Relaxed structures: YScO3/SrTiO3 on YAl0.25Lu0.75O3(001)

Each layer is strained to the substrate's lattice, and an alloy is one ordered cell. In a superlattice, the layers' middles were held while the interfaces relaxed.

Bulk YScO3, strained in its (001) plane, started from a⁻a⁻c⁺ tilts (YScO3), relaxed in r2SCAN:
{"group": "Pnma", "cell": {"a": 5.625, "b": 7.839, "c": 5.625}, "sites": [["O", "4c", 0.0571, 0.25, 0.1286], ["O", "8d", 0.1922, 0.0658, 0.6932], ["Sc", "4a", 0, 0, 0], ["Y", "4c", 0.0556, 0.75, 0.4865]]}

Bulk YScO3, strained in its (001) plane, started from a⁻a⁻c⁻ tilts (YScO3), relaxed in r2SCAN:
{"group": "Imma", "cell": {"a": 5.625, "b": 8.009, "c": 5.625}, "sites": [["O", "4e", 0, 0.25, 0.8626], ["O", "8g", 0.25, 0.077, 0.25], ["Sc", "4a", 0, 0, 0], ["Y", "4e", 0, 0.25, 0.4664]]}

A superlattice of the two layers (72 O, 13 Sc, 11 Sr, 11 Ti and 13 Y atoms), relaxed in r2SCAN:
120
Lattice="5.625 0 0 0 5.625 0 0 0 46.7098" pbc="T T T"
O 3.957 1.021 0.185
O 4.616 3.921 0.173
O 0.254 0.047 1.894
Sr 0.018 2.682 2.009
O 2.563 2.869 1.974
Sr 2.779 5.503 2.018
O 4.191 1.401 3.738
O 4.254 4.223 3.738
Ti 2.8 2.673 3.853
Ti 0.006 5.491 3.861
O 1.415 1.415 4.01
O 1.389 4.241 4.012
O 5.457 0.019 5.792
O 2.977 2.838 5.8
Sr 5.614 2.763 5.819
Sr 2.82 5.573 5.82
O 1.406 1.406 7.624
O 1.406 4.219 7.624
Ti 0 0 7.722
Ti 2.812 2.812 7.722
O 4.219 1.406 7.819
O 4.219 4.219 7.819
O 0.143 0 9.652
Sr 2.809 0 9.652
Sr 0.003 2.812 9.652
O 2.669 2.813 9.652
O 4.219 1.406 11.484
O 4.219 4.219 11.484
Ti 0 0 11.582
Ti 2.812 2.812 11.582
O 1.406 1.406 11.68
O 1.406 4.219 11.68
Sr 2.816 0 13.513
O 5.482 0 13.513
O 2.956 2.812 13.513
Sr 5.622 2.813 13.513
O 1.389 1.379 15.325
O 1.356 4.204 15.309
Ti 0.094 5.622 15.447
Ti 2.889 2.82 15.459
O 4.198 1.43 15.574
O 4.167 4.22 15.562
Sr 2.804 0.017 17.333
Sr 0.04 2.809 17.298
O 2.561 2.831 17.386
O 0.228 5.599 17.378
O 4.124 1.267 19.04
O 4.39 4.06 19.057
Ti 5.552 0.153 19.332
Ti 2.907 2.997 19.323
O 1.294 1.461 19.561
O 1.682 4.405 19.627
O 3.256 2.599 21.137
Y 2.739 0.358 21.21
Sr 0.069 3.041 21.208
O 5.049 5.555 21.167
O 1.277 1.613 22.71
O 1.867 4.606 22.719
Sc 2.82 2.831 23.217
Sc 0.107 5.617 23.215
O 4.033 1.154 23.666
O 4.578 3.93 23.693
O 2.097 3.158 25.146
Y 2.948 5.343 25.078
O 0.767 0.323 25.168
Y 5.544 2.502 25.159
O 3.93 1.113 26.548
O 4.53 3.921 26.575
Sc 0.015 0.006 27.11
Sc 2.816 2.832 27.107
O 1.1 1.734 27.63
O 1.707 4.529 27.664
Y 2.734 0.316 29.076
O 3.542 2.493 29.066
Y 0.087 3.132 29.072
O 4.897 5.31 29.07
O 1.087 1.732 30.517
O 1.726 4.544 30.517
Sc 0 0 31.033
Sc 2.812 2.812 31.033
O 3.899 1.081 31.548
O 4.538 3.893 31.548
O 0.723 0.321 32.992
Y 5.549 2.5 32.992
O 2.089 3.133 32.992
Y 2.888 5.312 32.992
O 3.899 1.081 34.436
O 4.538 3.893 34.436
Sc 0 0 34.952
Sc 2.812 2.812 34.952
O 1.087 1.732 35.467
O 1.726 4.544 35.467
Y 2.737 0.313 36.912
O 3.536 2.492 36.912
Y 0.076 3.125 36.912
O 4.902 5.304 36.912
O 1.09 1.732 38.349
O 1.718 4.543 38.347
Sc 0.006 0.008 38.87
Sc 2.804 2.819 38.871
O 3.908 1.096 39.386
O 4.524 3.912 39.398
O 0.744 0.339 40.83
Y 5.526 2.51 40.833
O 2.072 3.148 40.827
Y 2.911 5.321 40.833
O 3.931 1.113 42.248
O 4.531 3.924 42.28
Sc 0.025 0.014 42.777
Sc 2.796 2.819 42.777
O 1.733 4.554 43.324
O 1.102 1.73 43.35
O 3.502 2.52 44.707
Y 2.706 0.325 44.796
Y 0.06 3.135 44.802
O 4.97 5.371 44.755
O 1.111 1.578 46.249
O 1.616 4.485 46.23
Sc 2.865 2.858 46.647
Ti 5.5 0.013 46.665
